Relaxed structures: Fm-3m Ni(100) on I-42d MgGeP2(001)

5 cells of Ni(100) on 1 of MgGeP2(001), with [031] along [100]; the film is strained by +4.8% and +4.8% in the plane and −5.2% along its normal. The learned potential PET-MAD placed the film on the substrate, for up to three pairs of terminations. DFT then relaxed up to 6 Å on each side of the interface, with the rest of the substrate held and the rest of the film rigid, and the same atoms of each slab alone.

The strained slab of Fm-3m Ni(100) alone (Ni35), relaxed in r2SCAN+rVV10:
35
Lattice="5.7457 0 0 0 5.7457 0 0 0 23.04" pbc="T T F"
Ni 3.307 0.307 6.672
Ni 5.605 1.456 6.672
Ni 2.158 2.606 6.672
Ni 4.456 3.755 6.672
Ni 1.009 4.904 6.672
Ni 1.583 0.882 8.225
Ni 3.882 2.031 8.225
Ni 0.434 3.18 8.225
Ni 2.732 4.329 8.225
Ni 5.031 5.478 8.225
Ni 3.307 0.307 9.884
Ni 5.605 1.456 9.884
Ni 2.158 2.606 9.884
Ni 4.456 3.755 9.884
Ni 1.009 4.904 9.884
Ni 1.583 0.882 11.52
Ni 3.882 2.031 11.52
Ni 0.434 3.18 11.52
Ni 2.732 4.329 11.52
Ni 5.031 5.478 11.52
Ni 3.307 0.307 13.164
Ni 5.605 1.456 13.164
Ni 2.158 2.606 13.164
Ni 4.456 3.755 13.164
Ni 1.009 4.904 13.164
Ni 1.583 0.882 14.807
Ni 3.882 2.031 14.807
Ni 0.434 3.18 14.807
Ni 2.732 4.329 14.807
Ni 5.031 5.478 14.807
Ni 3.307 0.307 16.451
Ni 5.605 1.456 16.451
Ni 2.158 2.606 16.451
Ni 4.456 3.755 16.451
Ni 1.009 4.904 16.451
